Relaxed structures from a DFT study of these cases:
- bulk tetragonal (P4mm) PbTiO3; stress-free
- bulk cubic perovskite SrRuO3; stress-free
- a shorted capacitor of tetragonal (P4mm) PbTiO3 (001) between SrO-ended SrRuO3(001) electrodes; 17 cation planes thick, ending in TiO2, cubic perovskite SrRuO3 strained to fit the film, abrupt single-domain model

They can include metastable forms, forms that only their symmetry keeps from distorting, and reference structures, such as a clean host or a free molecule. Many lattices were held, and may come from another functional. Learned potentials proposed many of the starting structures, and made any amorphous part.

A periodic stack of film and electrode (1 Hf, 36 O, 8 Pb, 3 Ru, 4 Sr and 8 Ti atoms), relaxed in r2SCAN+rVV10 with its third lattice vector free:
60
Lattice="3.8785 0 0 0 3.8785 0 0 0 48.8904" pbc="T T T"
Pb 0 0 0.027
O 1.939 0 1.768
O 0 1.939 1.768
Ti 1.939 1.939 1.985
O 1.939 1.939 3.819
Pb 0 0 4.081
O 1.939 0 5.819
O 0 1.939 5.819
Ti 1.939 1.939 6.037
O 1.939 1.939 7.87
Pb 0 0 8.131
O 1.939 0 9.864
O 0 1.939 9.864
Ti 1.939 1.939 10.08
O 1.939 1.939 11.913
Pb 0 0 12.174
O 1.939 0 13.908
O 0 1.939 13.908
Ti 1.939 1.939 14.123
O 1.939 1.939 15.957
Pb 0 0 16.219
O 1.939 0 17.955
O 0 1.939 17.955
Ti 1.939 1.939 18.172
O 1.939 1.939 20.004
Pb 0 0 20.264
O 1.939 0 21.997
O 0 1.939 21.997
Ti 1.939 1.939 22.212
O 1.939 1.939 24.042
Pb 0 0 24.302
O 1.939 0 26.042
O 0 1.939 26.042
Ti 1.939 1.939 26.259
O 1.939 1.939 28.083
Pb 0 0 28.327
O 1.939 0 30.108
O 0 1.939 30.108
Hf 1.939 1.939 30.492
O 1.939 1.939 32.483
Sr 0 0 32.884
O 1.939 0 34.533
O 0 1.939 34.533
Ru 1.939 1.939 34.631
O 1.939 1.939 36.611
Sr 0 0 36.722
O 1.939 0 38.622
O 0 1.939 38.622
Ru 1.939 1.939 38.669
O 1.939 1.939 40.636
Sr 0 0 40.727
O 1.939 0 42.638
O 0 1.939 42.638
Ru 1.939 1.939 42.735
O 1.939 1.939 44.648
Sr 0 0 44.887
O 1.939 0 46.601
O 0 1.939 46.601
Ti 1.939 1.939 46.835
O 1.939 1.939 48.663

A periodic stack of film and electrode (1 Hf, 36 O, 8 Pb, 3 Ru, 4 Sr and 8 Ti atoms), relaxed in r2SCAN+rVV10 with its third lattice vector free:
60
Lattice="3.8785 0 0 0 3.8785 0 0 0 48.9031" pbc="T T T"
Pb 0 0 0.09
O 1.939 0 1.757
O 0 1.939 1.757
Ti 1.939 1.939 1.972
O 1.939 1.939 3.807
Pb 0 0 4.114
O 1.939 0 5.82
O 0 1.939 5.82
Ti 1.939 1.939 6.053
O 1.939 1.939 7.876
Pb 0 0 8.17
O 1.939 0 9.88
O 0 1.939 9.88
Ti 1.939 1.939 10.115
O 1.939 1.939 11.938
Pb 0 0 12.231
O 1.939 0 13.942
O 0 1.939 13.942
Ti 1.939 1.939 14.178
O 1.939 1.939 15.999
Pb 0 0 16.29
O 1.939 0 17.999
O 0 1.939 17.999
Ti 1.939 1.939 18.234
O 1.939 1.939 20.056
Pb 0 0 20.35
O 1.939 0 22.059
O 0 1.939 22.059
Ti 1.939 1.939 22.294
O 1.939 1.939 24.117
Pb 0 0 24.404
O 1.939 0 26.11
O 0 1.939 26.11
Ti 1.939 1.939 26.334
O 1.939 1.939 28.165
Pb 0 0 28.435
O 1.939 0 30.184
O 0 1.939 30.184
Ti 1.939 1.939 30.36
O 1.939 1.939 32.167
Sr 0 0 32.431
O 1.939 0 34.153
O 0 1.939 34.153
Ru 1.939 1.939 34.254
O 1.939 1.939 36.225
Sr 0 0 36.319
O 1.939 0 38.229
O 0 1.939 38.229
Ru 1.939 1.939 38.277
O 1.939 1.939 40.239
Sr 0 0 40.33
O 1.939 0 42.24
O 0 1.939 42.24
Ru 1.939 1.939 42.338
O 1.939 1.939 44.242
Sr 0 0 44.493
O 1.939 0 46.217
O 0 1.939 46.217
Hf 1.939 1.939 46.671
O 1.939 1.939 48.686
